Relaxed point defects in TaAlO4 (P2/c)

Each is one defect in a periodic cell, named by the atoms that it adds and removes. Nearby atoms may have rearranged, and its site needn't be the most stable one. Unless it was free, the lattice is the bulk crystal's, which may come from another functional.

One interstitial Al atom (Al17O64Ta16, charge +2, atomic moments summing to 0.8 μB), loosely relaxed in r2SCAN:
97
Lattice="9.0469 -5.4558 0.1492 -9.0469 -5.4558 -0.1492 -0.0763 -5.4558 -9.7641" pbc="T T T"
O -1.334 -8.759 -9.461
O -1.333 -14.221 -9.433
O 3.176 -14.198 -9.354
O -5.64 -11.546 -9.422
O -1.152 -11.538 -9.397
O -1.155 -6.087 -9.354
O 3.376 -11.532 -9.266
O 3.199 -8.757 -9.348
Al -2.327 -12.786 -8.592
Ta -4.605 -9.892 -8.64
Ta -0.082 -9.897 -8.561
Al -2.342 -7.334 -8.597
Ta -0.078 -15.338 -8.532
Al 2.183 -12.77 -8.513
Ta 4.456 -9.887 -8.475
Al 2.191 -7.308 -8.519
O -3.516 -11.541 -7.824
O 0.998 -11.533 -7.763
O 0.976 -6.097 -7.757
O 1.192 -14.204 -7.657
O -3.343 -8.767 -7.75
O 1.178 -8.765 -7.69
O 5.53 -11.54 -7.638
O 5.706 -8.757 -7.572
O -1.296 -13.028 -6.999
O -5.625 -10.236 -7.002
O -1.328 -7.595 -7.013
O -5.845 -7.538 -7.039
O -1.121 -10.274 -6.939
O 3.186 -7.549 -6.939
O -1.144 -4.792 -6.889
O 3.441 -10.235 -6.806
Al -6.798 -8.991 -6.246
Al -2.323 -9.046 -6.176
Ta -4.558 -6.43 -6.194
Ta -0.085 -6.438 -6.163
Ta -0.026 -11.902 -6.115
Al 2.164 -8.989 -6.13
Ta 4.477 -6.452 -6.055
Al 6.728 -8.956 -6.033
O -3.515 -10.259 -5.376
O 1.086 -4.829 -5.364
O 1.022 -10.267 -5.32
O -7.885 -7.645 -5.302
O -3.334 -7.585 -5.289
O 1.141 -7.559 -5.234
O 5.593 -10.225 -5.075
O 5.759 -7.563 -5.141
O -5.82 -8.75 -4.616
O -1.302 -8.83 -4.588
O 3.158 -8.688 -4.58
O -1.085 -11.584 -4.49
O -1.181 -6.094 -4.451
O -5.652 -6.031 -4.522
O -1.318 -3.472 -4.502
O 3.42 -6.077 -4.411
Ta -4.576 -9.93 -3.758
Al -6.791 -7.297 -3.752
Ta -0.02 -9.925 -3.663
Al -2.296 -7.537 -3.712
Al 2.204 -7.315 -3.678
Al -2.307 -4.864 -3.728
Ta 0.311 -4.391 -3.681
Al 6.75 -7.293 -3.561
Ta 4.134 -9.86 -3.521
O -3.414 -6.093 -2.969
O 1.035 -11.533 -2.855
O 1.079 -6.057 -2.904
O 5.762 -8.93 -2.768
O -3.297 -8.829 -2.833
O 1.219 -8.755 -2.794
O 5.536 -6.13 -2.774
O 1.303 -3.215 -2.682
O -5.736 -7.546 -2.192
O -1.156 -4.775 -2.212
O -1.262 -7.582 -2.136
O 3.29 -7.645 -2.108
O -1.306 -2.111 -2.125
O -1.084 -10.259 -2.043
O -5.713 -4.807 -2.013
O 3.429 -4.804 -1.948
Ta -4.504 -6.443 -1.266
Al -2.274 -9.042 -1.241
Al 2.18 -8.978 -1.151
Ta -0.034 -6.424 -1.241
Al -2.284 -3.505 -1.234
Ta -0.026 -0.985 -1.208
Ta 4.472 -6.443 -1.149
Al 2.292 -3.532 -1.132
O -3.465 -4.79 -0.526
O 1.008 -4.775 -0.472
O 1.016 -10.241 -0.41
O -3.267 -7.601 -0.402
O 1.239 -7.539 -0.364
O 5.746 -7.575 -0.274
O 5.571 -4.82 -0.331
O 1.266 -2.091 -0.333

One interstitial Ta atom (Al16O64Ta17, charge +5), loosely relaxed in r2SCAN:
97
Lattice="9.0469 -5.4558 0.1492 -9.0469 -5.4558 -0.1492 -0.0763 -5.4558 -9.7641" pbc="T T T"
O -1.335 -14.185 -9.47
O -1.385 -8.704 -9.497
O 3.182 -14.185 -9.364
O -5.686 -11.518 -9.447
O 3.125 -8.74 -9.395
O -1.187 -11.506 -9.303
O -1.225 -6.045 -9.329
O 3.3 -11.494 -9.207
Ta -4.59 -9.89 -8.692
Al -2.393 -12.769 -8.557
Ta -0.106 -9.773 -8.632
Al -2.412 -7.329 -8.599
Al 2.172 -7.318 -8.563
Ta -0.116 -15.25 -8.484
Al 2.19 -12.803 -8.502
Ta 4.403 -9.794 -8.458
O -3.567 -11.523 -7.793
O 1.03 -11.482 -7.832
O 0.976 -6.05 -7.807
O 5.487 -11.522 -7.708
O -3.385 -8.775 -7.729
O 1.144 -14.145 -7.615
O 5.728 -8.767 -7.597
O 1.118 -8.708 -7.64
O -1.32 -13.042 -6.98
O -5.696 -10.232 -6.997
O -5.894 -7.553 -7.039
O -1.36 -7.609 -7.038
O 3.163 -7.583 -6.959
O -1.131 -10.264 -6.928
O -1.117 -4.826 -6.914
O 3.398 -10.236 -6.833
Ta -0.02 -11.791 -6.337
Ta -4.547 -6.452 -6.261
Al -6.903 -8.992 -6.211
Ta -0.023 -6.545 -6.229
Al -2.378 -9.039 -6.137
Al 2.198 -9.018 -6.073
Ta 4.291 -6.325 -6.115
Al 6.737 -9.07 -6.033
O -3.506 -10.344 -5.27
O 0.982 -10.259 -5.306
O -3.38 -7.624 -5.295
O 5.626 -7.648 -5.264
O 0.993 -4.832 -5.325
O 1.103 -12.962 -5.152
O 5.568 -10.271 -5.218
O 1.179 -7.598 -5.188
O -5.88 -8.731 -4.67
O -1.338 -8.809 -4.569
O -1.15 -6.186 -4.556
O -5.616 -6.049 -4.594
O -1.054 -11.64 -4.453
O 3.222 -8.774 -4.483
O -1.218 -3.296 -4.483
O 3.41 -6.094 -4.371
Al -6.634 -7.269 -3.8
Ta -4.677 -9.819 -3.709
Ta -0.018 -9.807 -3.676
Al -2.366 -7.382 -3.715
Ta -0.059 -4.843 -3.676
Al -0.015 -2.108 -3.676
Ta 4.425 -9.976 -3.633
Al 2.255 -7.367 -3.615
Ta 6.424 -7.181 -3.637
O 0.974 -11.657 -2.919
O -3.521 -6.108 -2.935
O 1.086 -3.323 -2.9
O -3.353 -8.77 -2.834
O 1.243 -8.786 -2.755
O 1.02 -6.177 -2.801
O 5.716 -8.76 -2.708
O 5.448 -5.96 -2.655
O -5.826 -7.612 -2.218
O -1.224 -2.064 -2.217
O -1.099 -10.254 -2.075
O -1.298 -7.593 -2.14
O -5.629 -4.814 -2.119
O 3.253 -7.566 -2.032
O -1.136 -4.829 -2.045
O 3.332 -4.793 -1.967
Al -2.329 -9.021 -1.264
Ta -4.554 -6.475 -1.304
Al -2.299 -3.578 -1.281
Al 2.265 -9 -1.183
Al 2.157 -3.539 -1.226
Ta -0.112 -6.517 -1.115
Ta -0.046 -0.835 -1.064
Ta 4.366 -6.422 -0.994
O -3.489 -4.806 -0.517
O 1.022 -10.244 -0.411
O -3.306 -7.574 -0.388
O 0.971 -4.788 -0.448
O 1.179 -2.123 -0.368
O 1.224 -7.594 -0.313
O 5.737 -7.567 -0.308
O 5.496 -4.788 -0.33

One interstitial Ta atom (Al16O64Ta17, charge +4, atomic moments summing to 0.8 μB), loosely relaxed in r2SCAN:
97
Lattice="9.0469 -5.4558 0.1492 -9.0469 -5.4558 -0.1492 -0.0763 -5.4558 -9.7641" pbc="T T T"
O -1.338 -14.183 -9.479
O -5.7 -11.521 -9.456
O -1.383 -8.719 -9.471
O 3.181 -14.181 -9.366
O 3.118 -8.746 -9.398
O -1.188 -11.517 -9.315
O -1.223 -6.041 -9.32
O 3.3 -11.494 -9.214
Ta -4.62 -9.898 -8.655
Al -2.396 -12.767 -8.573
Ta -0.091 -9.795 -8.614
Al -2.408 -7.327 -8.598
Al 2.173 -7.312 -8.561
Ta -0.119 -15.257 -8.495
Al 2.178 -12.793 -8.498
Ta 4.399 -9.797 -8.46
O -3.566 -11.523 -7.811
O 1.015 -11.476 -7.826
O 0.972 -6.051 -7.805
O 5.483 -11.517 -7.707
O -3.395 -8.759 -7.735
O 1.146 -14.154 -7.621
O 5.728 -8.766 -7.607
O 1.119 -8.701 -7.64
O -1.322 -13.041 -6.997
O -5.699 -10.242 -6.999
O -5.897 -7.551 -7.041
O -1.368 -7.595 -7.028
O 3.17 -7.584 -6.976
O -1.148 -10.249 -6.943
O -1.116 -4.811 -6.909
O 3.394 -10.235 -6.837
Ta -0.051 -11.788 -6.311
Ta -4.553 -6.443 -6.256
Al -6.894 -9.002 -6.219
Ta -0.03 -6.528 -6.226
Al -2.384 -9.03 -6.148
Al 2.2 -9.006 -6.078
Ta 4.344 -6.374 -6.095
Al 6.733 -9.049 -6.034
O -3.53 -10.307 -5.306
O 0.989 -10.244 -5.312
O -3.38 -7.612 -5.297
O 5.625 -7.647 -5.283
O 0.993 -4.827 -5.322
O 1.109 -12.961 -5.153
O 5.569 -10.265 -5.223
O 1.18 -7.581 -5.197
O -5.882 -8.73 -4.67
O -1.343 -8.802 -4.574
O -5.611 -6.044 -4.593
O -1.044 -11.616 -4.478
O 3.214 -8.762 -4.5
O -1.151 -6.179 -4.549
O -1.204 -3.303 -4.479
O 3.415 -6.09 -4.37
Al -6.63 -7.266 -3.805
Ta -4.67 -9.831 -3.724
Ta -0.029 -9.812 -3.688
Al -2.368 -7.378 -3.716
Ta -0.054 -4.848 -3.671
Al -0.019 -2.089 -3.68
Ta 4.435 -9.947 -3.636
Al 2.257 -7.365 -3.623
Ta 6.429 -7.239 -3.556
O 0.978 -11.655 -2.917
O -3.523 -6.118 -2.936
O 1.083 -3.322 -2.903
O -3.351 -8.773 -2.844
O 1.24 -8.792 -2.764
O 1.027 -6.181 -2.807
O 5.454 -5.94 -2.652
O 5.738 -8.861 -2.648
O -5.83 -7.609 -2.217
O -1.199 -2.086 -2.173
O -1.1 -10.257 -2.072
O -1.298 -7.594 -2.144
O -5.637 -4.815 -2.126
O 3.263 -7.573 -2.041
O -1.123 -4.839 -2.036
O 3.331 -4.791 -1.97
Al -2.334 -9.022 -1.272
Ta -4.554 -6.455 -1.308
Al 2.264 -9.003 -1.186
Al -2.299 -3.611 -1.238
Al 2.158 -3.539 -1.229
Ta -0.105 -6.518 -1.122
Ta -0.046 -0.84 -1.062
Ta 4.373 -6.414 -1.003
O -3.498 -4.818 -0.49
O 0.971 -4.791 -0.457
O 1.023 -10.236 -0.407
O -3.314 -7.578 -0.4
O 1.182 -2.121 -0.366
O 1.23 -7.594 -0.318
O 5.745 -7.559 -0.31
O 5.498 -4.784 -0.328

O in place of one Al atom (Al15O65Ta16, charge +1), loosely relaxed in r2SCAN:
96
Lattice="9.0469 -5.4558 0.1492 -9.0469 -5.4558 -0.1492 -0.0763 -5.4558 -9.7641" pbc="T T T"
O -5.791 -8.876 -9.596
O -1.377 -8.727 -9.494
O -1.349 -14.231 -9.42
O -5.647 -11.583 -9.416
O 3.195 -8.786 -9.361
O -1.173 -6.11 -9.372
O -1.037 -11.523 -9.288
O 3.061 -11.469 -9.185
Al -2.272 -12.762 -8.577
Ta -4.637 -9.875 -8.619
Ta -0.108 -9.77 -8.638
Al -2.382 -7.307 -8.589
Ta -0.017 -15.332 -8.547
O 2.197 -12.223 -8.504
Al 2.195 -7.342 -8.508
Ta 4.5 -9.77 -8.379
O -3.483 -11.566 -7.794
O 1.327 -11.469 -7.829
O 5.426 -11.524 -7.729
O -3.304 -8.775 -7.747
O 1.197 -8.786 -7.657
O 0.992 -6.127 -7.749
O 1.136 -14.333 -7.569
O 5.77 -8.726 -7.523
O -1.247 -13.019 -6.999
O -5.632 -10.322 -6.968
O -1.008 -10.293 -6.973
O -1.307 -7.6 -7.028
O -5.704 -7.723 -6.89
O 3.253 -7.64 -6.941
O -1.133 -4.842 -6.921
O 3.388 -10.284 -6.833
Al -6.85 -9.045 -6.245
Al -2.29 -9.016 -6.168
Ta -4.564 -6.482 -6.164
Al 2.194 -9.009 -6.055
Ta 4.501 -6.478 -6.057
Ta -0.055 -6.446 -6.12
Ta -0.097 -11.909 -5.981
Al 6.787 -9.048 -5.961
O -3.478 -10.262 -5.373
O 1.002 -10.289 -5.318
O -3.285 -7.596 -5.28
O 1.025 -4.828 -5.283
O 1.221 -13.03 -5.217
O 5.56 -10.26 -5.216
O 1.222 -7.579 -5.227
O 5.762 -7.592 -5.136
O -5.845 -8.795 -4.593
O -1.275 -8.818 -4.568
O -1.262 -3.335 -4.553
O -1.131 -11.6 -4.467
O 3.235 -8.788 -4.485
O -5.624 -6.109 -4.548
O -1.09 -6.121 -4.469
O 3.468 -6.107 -4.383
Ta -4.567 -9.892 -3.791
Al -6.824 -7.335 -3.76
Al -2.289 -7.354 -3.701
Ta -0.011 -4.484 -3.651
Ta -0.014 -9.892 -3.611
Ta 4.476 -9.94 -3.601
Al 6.757 -7.434 -3.551
Al 2.245 -7.336 -3.642
O 0.998 -11.563 -2.869
O -3.489 -6.121 -2.932
O 1.044 -6.11 -2.854
O -3.305 -8.818 -2.833
O 1.265 -8.794 -2.808
O 5.598 -6.145 -2.785
O 1.232 -3.332 -2.768
O 5.731 -8.793 -2.7
O -5.801 -7.579 -2.174
O -1.292 -7.597 -2.123
O -5.603 -4.829 -2.119
O -1.294 -2.136 -2.116
O -1.101 -10.263 -2.029
O 3.247 -7.575 -2.035
O -1.093 -4.802 -2.036
O 3.467 -4.833 -1.933
Ta 4.566 -6.454 -1.27
Ta -4.524 -6.446 -1.282
Al -2.319 -3.592 -1.291
Al -2.287 -9.017 -1.235
Al 2.272 -9.045 -1.156
Ta -0.013 -6.483 -1.236
Al 2.274 -3.553 -1.198
Ta -0.034 -1.021 -1.193
O 1.127 -7.725 -0.506
O -3.445 -4.843 -0.481
O 1.054 -10.322 -0.434
O -3.271 -7.602 -0.374
O 1.08 -4.829 -0.419
O 5.714 -7.563 -0.252
O 5.477 -4.837 -0.279
O 1.214 -2.185 -0.311

O in place of one Al atom (Al15O65Ta16, charge -1), loosely relaxed in r2SCAN:
96
Lattice="9.0469 -5.4558 0.1492 -9.0469 -5.4558 -0.1492 -0.0763 -5.4558 -9.7641" pbc="T T T"
O -5.809 -8.852 -9.607
O -1.367 -8.731 -9.487
O -1.364 -14.236 -9.41
O -5.659 -11.559 -9.409
O 3.196 -8.75 -9.353
O -1.162 -6.1 -9.357
O -1.094 -11.528 -9.316
O 3.211 -11.382 -9.219
Al -2.293 -12.766 -8.573
Ta -4.657 -9.847 -8.613
Ta -0.083 -9.802 -8.624
Al -2.368 -7.309 -8.585
Ta -0.005 -15.306 -8.546
O 2.18 -12.172 -8.514
Al 2.193 -7.327 -8.503
Ta 4.468 -9.806 -8.384
O -3.499 -11.554 -7.802
O 1.186 -11.373 -7.782
O 5.484 -11.526 -7.689
O -3.297 -8.779 -7.748
O 1.19 -8.749 -7.654
O 0.999 -6.102 -7.747
O 1.145 -14.306 -7.551
O 5.753 -8.731 -7.522
O -1.253 -13.012 -6.993
O -5.645 -10.332 -6.968
O -1.033 -10.267 -6.957
O -1.304 -7.585 -7.014
O 3.248 -7.623 -6.938
O -1.118 -4.817 -6.918
O 3.415 -10.261 -6.805
O -5.635 -7.79 -6.804
Al -6.831 -9.041 -6.216
Al -2.295 -9.015 -6.158
Ta -4.567 -6.491 -6.179
Ta -0.007 -11.9 -6.084
Al 2.204 -9.007 -6.061
Ta 4.503 -6.466 -6.057
Ta -0.055 -6.426 -6.119
Al 6.786 -9.025 -5.966
O -3.483 -10.264 -5.37
O 1.024 -10.263 -5.305
O -3.274 -7.59 -5.267
O 1.021 -4.815 -5.275
O 1.243 -13.02 -5.208
O 5.583 -10.24 -5.192
O 1.228 -7.561 -5.241
O 5.77 -7.569 -5.131
O -1.278 -8.815 -4.564
O -1.078 -11.599 -4.513
O -5.856 -8.832 -4.526
O 3.251 -8.774 -4.492
O -5.615 -6.112 -4.531
O -1.093 -6.117 -4.473
O -1.267 -3.329 -4.542
O 3.457 -6.12 -4.392
Ta -4.557 -9.928 -3.752
Al -2.293 -7.353 -3.697
Al -6.812 -7.344 -3.748
Ta -0.027 -9.927 -3.641
Ta 4.49 -9.934 -3.611
Al 2.228 -7.343 -3.644
Ta -0.027 -4.477 -3.635
Al 6.754 -7.379 -3.547
O 1.004 -11.577 -2.851
O 1.274 -8.834 -2.868
O -3.493 -6.118 -2.92
O 1.029 -6.112 -2.862
O -3.307 -8.814 -2.83
O 1.212 -3.319 -2.751
O 5.73 -8.786 -2.703
O 5.539 -6.143 -2.73
O -5.812 -7.562 -2.151
O -1.312 -7.59 -2.127
O -5.604 -4.817 -2.119
O -1.119 -4.785 -2.052
O -1.307 -2.114 -2.113
O -1.1 -10.265 -2.024
O 3.219 -7.564 -2.035
O 3.438 -4.807 -1.938
Ta -4.529 -6.427 -1.273
Al -2.323 -3.569 -1.278
Al -2.289 -9.016 -1.237
Al 2.247 -9.045 -1.179
Ta -0.017 -6.492 -1.215
Ta 4.468 -6.445 -1.157
Al 2.259 -3.552 -1.181
Ta -0.04 -1.012 -1.185
O 1.045 -7.798 -0.597
O -3.465 -4.818 -0.475
O 1.062 -10.336 -0.425
O -3.279 -7.586 -0.379
O 1.049 -4.808 -0.436
O 5.716 -7.558 -0.251
O 5.496 -4.813 -0.287
O 1.215 -2.169 -0.305

O in place of one Al atom (Al15O65Ta16, charge -3), loosely relaxed in r2SCAN:
96
Lattice="9.0469 -5.4558 0.1492 -9.0469 -5.4558 -0.1492 -0.0763 -5.4558 -9.7641" pbc="T T T"
O -5.798 -8.88 -9.629
O -1.375 -8.722 -9.514
O -1.305 -14.199 -9.421
O -5.655 -11.574 -9.42
O 3.2 -8.766 -9.366
O -1.143 -6.115 -9.37
O -1.075 -11.51 -9.275
O 3.488 -11.443 -9.329
Ta -0.034 -15.381 -8.56
Ta -4.651 -9.862 -8.626
Ta -0.115 -9.771 -8.582
Al -2.358 -7.331 -8.606
Al -2.288 -12.801 -8.548
Ta 4.477 -9.921 -8.512
Al 2.212 -7.355 -8.512
O 1.008 -12.529 -7.846
O -3.503 -11.571 -7.815
O -3.309 -8.778 -7.766
O 0.98 -6.189 -7.756
O 5.546 -11.555 -7.682
O 1.198 -11.093 -7.675
O -7.838 -9.143 -7.679
O 5.744 -8.786 -7.579
O 1.203 -8.741 -7.648
O -5.611 -10.322 -6.965
O -1.292 -7.612 -7.031
O -1.331 -13.036 -6.941
O -1.107 -10.237 -6.94
O -5.678 -7.747 -6.866
O 3.234 -7.598 -6.93
O -1.129 -4.854 -6.911
O 3.477 -10.243 -6.817
Ta 0.072 -11.898 -6.215
Al -6.805 -9.043 -6.195
Al -2.314 -9.008 -6.164
Ta -4.58 -6.473 -6.215
Al 2.242 -9.02 -6.078
Ta 4.505 -6.468 -6.06
Ta -0.048 -6.445 -6.118
Al 6.766 -9.016 -5.998
O -3.482 -10.26 -5.386
O 1.055 -10.257 -5.301
O -3.276 -7.575 -5.291
O 1.029 -4.851 -5.259
O 1.241 -13.048 -5.193
O 5.594 -10.241 -5.191
O 1.229 -7.578 -5.236
O 5.745 -7.58 -5.128
O -1.278 -8.792 -4.569
O -1.049 -11.594 -4.503
O -5.826 -8.846 -4.549
O 3.257 -8.785 -4.505
O -5.602 -6.12 -4.54
O -1.091 -6.121 -4.468
O -1.28 -3.347 -4.544
O 3.448 -6.124 -4.408
Al -6.799 -7.368 -3.771
Ta -4.509 -9.951 -3.733
Ta -0.044 -9.962 -3.701
Al -2.282 -7.347 -3.704
Ta 4.508 -9.924 -3.62
Al 2.228 -7.357 -3.643
Al 6.777 -7.328 -3.578
Ta -0.035 -4.471 -3.643
O 1.047 -11.592 -2.851
O 1.269 -8.861 -2.874
O -3.278 -8.78 -2.852
O -3.479 -6.111 -2.931
O 1.036 -6.113 -2.855
O 5.578 -6.094 -2.791
O 1.225 -3.333 -2.753
O 5.74 -8.775 -2.716
O -5.793 -7.574 -2.163
O -1.279 -7.566 -2.12
O 3.247 -7.588 -2.078
O -5.592 -4.83 -2.129
O -1.115 -4.779 -2.052
O -1.285 -2.111 -2.135
O -1.058 -10.26 -2.03
O 3.447 -4.798 -1.962
Al -2.23 -8.992 -1.255
Ta -4.511 -6.434 -1.285
Al -2.319 -3.552 -1.298
Al 2.257 -9.037 -1.204
Ta 0.017 -6.466 -1.181
Al 2.259 -3.566 -1.187
Ta -0.012 -1.011 -1.229
Ta 4.458 -6.457 -1.126
O 1.138 -7.736 -0.599
O -3.457 -4.819 -0.491
O 1.071 -10.328 -0.437
O -3.245 -7.559 -0.399
O 1.038 -4.786 -0.426
O 5.64 -4.764 -0.362
O 5.758 -7.573 -0.282
O 1.231 -2.161 -0.319

O in place of one Al atom (Al15O65Ta16, charge -5), loosely relaxed in r2SCAN:
96
Lattice="9.0469 -5.4558 0.1492 -9.0469 -5.4558 -0.1492 -0.0763 -5.4558 -9.7641" pbc="T T T"
O -5.802 -8.895 -9.637
O -1.336 -14.235 -9.411
O -5.671 -11.597 -9.419
O 3.613 -11.41 -9.409
O -1.336 -8.807 -9.417
O 3.211 -8.781 -9.371
O -1.129 -6.135 -9.355
O -1.168 -11.594 -9.339
Ta -0.034 -15.363 -8.559
Al -2.333 -12.825 -8.569
Ta -4.658 -9.868 -8.616
Ta 4.515 -9.94 -8.563
Al -2.288 -7.415 -8.598
Al 2.182 -7.402 -8.503
O 2.029 -12.413 -8.363
Ta -0.053 -10.084 -8.372
O -3.539 -11.576 -7.813
O 1.038 -11.64 -7.78
O 5.567 -11.568 -7.69
O -7.927 -8.998 -7.681
O -3.356 -8.762 -7.744
O 0.988 -6.177 -7.745
O 1.231 -8.816 -7.645
O 5.731 -8.79 -7.571
O -1.337 -13.032 -7
O -5.67 -10.312 -6.983
O -1.329 -7.565 -6.967
O 3.441 -10.265 -6.864
O 3.225 -7.593 -6.921
O -1.137 -4.839 -6.907
O -1.298 -10.172 -6.792
O -5.597 -7.786 -6.756
Ta -0.112 -11.747 -6.217
Al -6.88 -8.953 -6.203
Ta -4.576 -6.424 -6.22
Al 2.24 -9.024 -6.087
Al -2.392 -8.938 -6.109
Ta -0.059 -6.432 -6.115
Al 6.768 -8.991 -6.009
Ta 4.47 -6.438 -6.042
O -3.562 -10.224 -5.381
O 1.043 -10.227 -5.308
O 1.019 -4.825 -5.278
O 1.221 -13.014 -5.215
O 5.587 -10.205 -5.186
O 1.222 -7.57 -5.242
O -3.287 -7.532 -5.244
O 5.745 -7.547 -5.137
O -1.295 -3.32 -4.551
O -5.868 -8.838 -4.525
O -1.299 -8.752 -4.523
O 3.265 -8.777 -4.515
O -5.603 -6.085 -4.534
O -1.098 -6.088 -4.467
O -1.111 -11.537 -4.372
O 3.422 -6.12 -4.395
Al -6.842 -7.337 -3.813
Ta -0.068 -9.96 -3.7
Ta -4.55 -9.904 -3.715
Al -2.279 -7.313 -3.679
Ta -0.029 -4.441 -3.662
Ta 4.511 -9.906 -3.598
Al 2.213 -7.363 -3.638
Al 6.777 -7.335 -3.553
O 1.282 -8.867 -2.888
O -3.488 -6.086 -2.92
O 1.029 -6.107 -2.899
O 1.05 -11.583 -2.836
O -3.291 -8.763 -2.848
O 5.586 -6.079 -2.829
O 5.749 -8.764 -2.683
O 1.216 -3.325 -2.743
O -5.797 -7.576 -2.179
O 3.248 -7.589 -2.075
O -1.303 -7.533 -2.118
O -5.6 -4.824 -2.125
O -1.111 -4.77 -2.075
O -1.274 -2.118 -2.111
O -1.028 -10.237 -1.993
O 3.447 -4.806 -1.96
Al -2.202 -8.968 -1.273
Ta -4.541 -6.442 -1.278
Al 2.242 -9.029 -1.208
Ta 4.547 -6.48 -1.175
Ta 0.036 -6.407 -1.18
Al -2.239 -3.577 -1.205
Al 2.228 -3.594 -1.17
Ta 0.002 -1.021 -1.203
O 1.044 -7.795 -0.663
O -3.47 -4.833 -0.482
O 1.078 -4.847 -0.456
O 1.09 -10.338 -0.416
O -3.284 -7.586 -0.401
O 5.696 -4.76 -0.408
O 5.8 -7.592 -0.273
O 1.266 -2.151 -0.333

O in place of one Al atom (Al15O65Ta16, charge +2, atomic moments summing to 0.9 μB), loosely relaxed in r2SCAN:
96
Lattice="9.0469 -5.4558 0.1492 -9.0469 -5.4558 -0.1492 -0.0763 -5.4558 -9.7641" pbc="T T T"
O -5.877 -8.907 -9.529
O -1.384 -8.711 -9.494
O -1.36 -14.238 -9.433
O -5.65 -11.593 -9.405
O 3.197 -8.786 -9.364
O -1.158 -6.092 -9.371
O -1.047 -11.514 -9.294
O 3.056 -11.456 -9.182
Ta -0.055 -15.371 -8.605
Al -2.273 -12.752 -8.579
Ta -4.6 -9.914 -8.56
Ta -0.115 -9.76 -8.639
Al -2.382 -7.296 -8.587
O 2.195 -12.205 -8.506
Al 2.196 -7.354 -8.508
Ta 4.507 -9.76 -8.377
O -3.497 -11.548 -7.794
O 1.333 -11.455 -7.829
O 0.994 -6.137 -7.76
O 5.438 -11.513 -7.722
O -3.294 -8.782 -7.732
O 1.195 -8.786 -7.652
O 1.222 -14.363 -7.636
O 5.776 -8.71 -7.523
O -1.221 -13.011 -7.018
O -1.009 -10.28 -6.975
O -1.312 -7.57 -7.023
O -5.628 -10.345 -6.942
O -5.682 -7.741 -6.908
O 3.263 -7.654 -6.94
O -1.088 -4.795 -6.938
O 3.392 -10.289 -6.832
Al -6.824 -9.051 -6.227
Al -2.281 -9.008 -6.154
Ta -4.564 -6.482 -6.166
Al 2.199 -9.021 -6.051
Ta -0.022 -6.456 -6.119
Ta -0.101 -11.889 -5.978
Al 6.792 -9.038 -5.963
Ta 4.493 -6.501 -6.027
O -3.476 -10.267 -5.367
O 1.227 -13.039 -5.254
O 1.003 -10.288 -5.311
O -3.289 -7.596 -5.274
O 1.026 -4.825 -5.294
O 5.568 -10.255 -5.216
O 1.235 -7.584 -5.223
O 5.778 -7.595 -5.138
O -5.845 -8.799 -4.594
O -1.272 -8.806 -4.569
O -1.258 -3.335 -4.554
O -1.132 -11.601 -4.464
O 3.245 -8.783 -4.479
O -5.625 -6.113 -4.549
O -1.085 -6.115 -4.481
O 3.47 -6.115 -4.376
Ta -4.548 -9.888 -3.788
Al -6.828 -7.344 -3.775
Al -2.29 -7.338 -3.7
Ta -0.02 -4.491 -3.65
Ta -0.033 -9.889 -3.614
Ta 4.488 -9.947 -3.604
Al 6.757 -7.434 -3.551
Al 2.249 -7.344 -3.627
O 0.996 -11.572 -2.876
O -3.495 -6.115 -2.919
O 1.046 -6.113 -2.853
O -3.307 -8.806 -2.832
O 1.266 -8.799 -2.809
O 5.599 -6.145 -2.787
O 1.223 -3.328 -2.773
O 5.726 -8.792 -2.698
O -5.813 -7.585 -2.178
O -1.289 -7.596 -2.127
O -5.605 -4.826 -2.108
O -1.311 -2.14 -2.113
O -1.103 -10.268 -2.034
O 3.242 -7.584 -1.999
O -1.1 -4.799 -2.036
O 3.465 -4.833 -1.94
Ta -4.556 -6.457 -1.282
Ta 4.569 -6.435 -1.273
Al -2.323 -3.583 -1.29
Al 2.245 -9.052 -1.176
Al -2.297 -9.009 -1.247
Ta -0.015 -6.483 -1.235
Al 2.269 -3.566 -1.201
Ta -0.024 -1.046 -1.225
O 1.05 -10.345 -0.46
O 1.104 -7.742 -0.496
O -3.49 -4.796 -0.463
O -3.267 -7.571 -0.379
O 1.077 -4.833 -0.419
O 5.478 -4.826 -0.277
O 1.206 -2.198 -0.312
O 5.688 -7.557 -0.234
